Relaxed structures: P63mc CdS(10-10) on P4/nmm LaSF(001)

3 cells of CdS(10-10) on 5 of LaSF(001), with [1-210] along [100]; the film is strained by −0.4% and −2.7% in the plane and +2.1% along its normal. The learned potential PET-MAD placed the film on the substrate, for up to three pairs of terminations. DFT then relaxed up to 6 Å on each side of the interface, with the rest of the substrate held and the rest of the film rigid, and the same atoms of each slab alone.

The interface (36 Cd, 30 F, 30 La and 66 S atoms), relaxed in r2SCAN+rVV10:
162
Lattice="4.0386 0 0 0 20.1929 0 0 0 56" pbc="T T F"
S 2.022 0.001 7.56
S 2.022 4.04 7.56
S 2.022 8.078 7.56
S 2.022 12.117 7.56
S 2.022 16.156 7.56
La 0.004 2.014 8.456
La 0.004 6.053 8.456
La 0.004 10.092 8.456
La 0.004 14.13 8.456
La 0.004 18.169 8.456
F 2.022 2.016 10.071
F 0.006 4.034 10.073
F 2.022 6.054 10.071
F 0.006 8.072 10.073
F 2.022 10.093 10.071
F 0.006 12.111 10.073
F 2.022 14.131 10.071
F 0.006 16.15 10.073
F 2.022 18.17 10.071
F 0.006 20.188 10.073
La 2.022 -0.002 11.677
La 2.022 4.037 11.677
La 2.022 8.076 11.677
La 2.022 12.114 11.677
La 2.022 16.153 11.677
S 0 2.019 12.501
S 0 6.058 12.501
S 0 10.097 12.501
S 0 14.135 12.501
S 0 18.174 12.501
S 2.019 0 14.606
S 2.019 4.039 14.606
S 2.019 8.077 14.606
S 2.019 12.116 14.606
S 2.019 16.154 14.606
La 0 2.019 15.428
La 0 6.058 15.428
La 0 10.097 15.428
La 0 14.135 15.428
La 0 18.174 15.428
F 0 0 17.02
F 2.019 2.019 17.02
F 0 4.039 17.02
F 2.019 6.058 17.02
F 0 8.077 17.02
F 2.019 10.097 17.02
F 0 12.116 17.02
F 2.019 14.135 17.02
F 0 16.154 17.02
F 2.019 18.174 17.02
La 2.019 0 18.611
La 2.019 4.039 18.611
La 2.019 8.077 18.611
La 2.019 12.116 18.611
La 2.019 16.154 18.611
S 0 2.019 19.433
S 0 6.058 19.433
S 0 10.097 19.433
S 0 14.135 19.433
S 0 18.174 19.433
S 2.019 0 21.539
S 2.019 4.039 21.539
S 2.019 8.077 21.539
S 2.019 12.116 21.539
S 2.019 16.154 21.539
La 0.004 2.05 22.347
La 4.037 6.021 22.341
La 0.004 10.118 22.351
La 0.007 14.136 22.438
La 4.027 18.163 22.352
F 4.037 0.09 23.848
F 0.004 8.06 23.828
F 2.016 5.99 23.904
F 1.992 18.155 23.857
F 2.038 2.074 23.977
F 0.004 4.011 24.012
F 2.032 10.134 23.964
F 4.037 16.107 24.009
F 0.012 12.104 24.117
F 2.051 14.106 24.071
La 2.027 8.001 25.344
La 2.012 0.018 25.378
La 2.002 16.277 25.63
La 1.999 4.075 25.68
La 2.015 12.04 25.727
S 3.989 18.323 26.157
S 4.028 6.139 26.359
S 0.013 9.844 26.4
S 0.043 1.917 26.491
S 0.085 14.164 26.609
S 1.782 17.243 28.584
S 1.742 4.178 28.671
S 1.797 11.374 28.707
Cd 1.131 8.981 28.903
Cd 1.191 14.842 28.949
Cd 1.245 1.753 28.956
Cd 3.792 18.202 29.744
Cd 3.753 5.137 29.825
S 3.246 7.697 29.833
S 3.308 0.58 29.957
Cd 3.809 11.845 30.135
S 3.245 14.261 30.288
S 3.602 4.199 32.247
Cd 3.575 1.621 32.307
Cd 3.575 8.285 32.306
S 3.601 17.741 32.283
S 3.601 10.819 32.4
Cd 3.593 15.272 32.538
S 1.562 0.801 33.611
Cd 1.561 4.985 33.608
S 1.562 7.532 33.611
Cd 1.561 11.716 33.608
S 1.562 14.263 33.611
Cd 1.561 18.447 33.608
Cd 1.563 1.619 36.002
S 1.562 4.167 35.999
Cd 1.563 8.35 36.002
S 1.562 10.898 35.999
Cd 1.563 15.08 36.002
S 1.562 17.629 35.999
S 3.582 0.801 37.278
Cd 3.581 4.985 37.275
S 3.582 7.532 37.278
Cd 3.581 11.716 37.275
S 3.582 14.263 37.278
Cd 3.581 18.447 37.275
Cd 3.582 1.619 39.67
S 3.582 4.167 39.666
Cd 3.582 8.35 39.67
S 3.582 10.898 39.666
Cd 3.582 15.08 39.67
S 3.582 17.629 39.666
S 1.562 0.801 40.945
Cd 1.561 4.985 40.942
S 1.562 7.532 40.945
Cd 1.561 11.716 40.942
S 1.562 14.263 40.945
Cd 1.561 18.447 40.942
Cd 1.563 1.619 43.337
S 1.562 4.167 43.333
Cd 1.563 8.35 43.337
S 1.562 10.898 43.333
Cd 1.563 15.08 43.337
S 1.562 17.629 43.333
Cd 3.582 5.064 44.525
Cd 3.582 11.795 44.525
Cd 3.582 18.526 44.525
S 3.582 0.862 44.655
S 3.582 7.593 44.655
S 3.582 14.324 44.655
S 3.583 4.243 46.937
S 3.583 10.974 46.937
S 3.583 17.705 46.937
Cd 3.585 1.671 47.122
Cd 3.585 8.402 47.122
Cd 3.585 15.133 47.122
Cd 1.563 5.496 47.643
Cd 1.563 12.227 47.643
Cd 1.563 18.958 47.643
S 1.565 1.023 48.447
S 1.565 7.754 48.447
S 1.565 14.485 48.447

The strained slab of P63mc CdS(10-10) alone (36 Cd and 36 S atoms), relaxed in r2SCAN+rVV10:
72
Lattice="4.0386 0 0 0 20.1929 0 0 0 33.6" pbc="T T F"
S 1.576 4.385 6.83
S 1.578 11.117 6.828
S 1.576 17.847 6.828
Cd 1.573 2.126 7.63
Cd 1.575 8.858 7.629
Cd 1.575 15.589 7.629
Cd 3.596 5.032 8.149
Cd 3.597 11.763 8.148
Cd 3.596 18.494 8.149
S 3.593 0.871 8.338
S 3.595 7.603 8.337
S 3.594 14.335 8.337
S 3.592 4.222 10.615
S 3.592 10.953 10.614
S 3.592 17.685 10.614
Cd 3.592 1.695 10.746
Cd 3.592 8.426 10.746
Cd 3.592 15.157 10.746
S 1.573 0.798 11.937
Cd 1.572 4.982 11.933
S 1.573 7.529 11.937
Cd 1.572 11.712 11.933
S 1.573 14.259 11.937
Cd 1.572 18.444 11.933
Cd 1.574 1.615 14.328
S 1.573 4.163 14.325
Cd 1.574 8.346 14.328
S 1.573 10.894 14.325
Cd 1.574 15.077 14.328
S 1.573 17.625 14.325
S 3.592 0.798 15.604
Cd 3.592 4.982 15.6
S 3.592 7.529 15.604
Cd 3.592 11.712 15.6
S 3.592 14.259 15.604
Cd 3.592 18.444 15.6
Cd 3.593 1.615 17.995
S 3.592 4.163 17.992
Cd 3.593 8.346 17.995
S 3.592 10.894 17.992
Cd 3.593 15.077 17.995
S 3.592 17.625 17.992
S 1.573 0.798 19.271
Cd 1.572 4.982 19.268
S 1.573 7.529 19.271
Cd 1.572 11.712 19.268
S 1.573 14.259 19.271
Cd 1.572 18.444 19.268
Cd 1.574 1.615 21.662
S 1.573 4.163 21.659
Cd 1.574 8.346 21.662
S 1.573 10.894 21.659
Cd 1.574 15.077 21.662
S 1.573 17.625 21.659
Cd 3.592 5.06 22.85
Cd 3.592 11.791 22.85
Cd 3.592 18.522 22.85
S 3.593 0.858 22.981
S 3.593 7.589 22.981
S 3.593 14.32 22.981
S 3.594 4.24 25.262
S 3.594 10.971 25.262
S 3.594 17.702 25.262
Cd 3.596 1.667 25.448
Cd 3.596 8.398 25.448
Cd 3.596 15.129 25.448
Cd 1.574 5.493 25.968
Cd 1.574 12.224 25.968
Cd 1.574 18.955 25.968
S 1.576 1.02 26.772
S 1.576 7.751 26.772
S 1.576 14.482 26.772
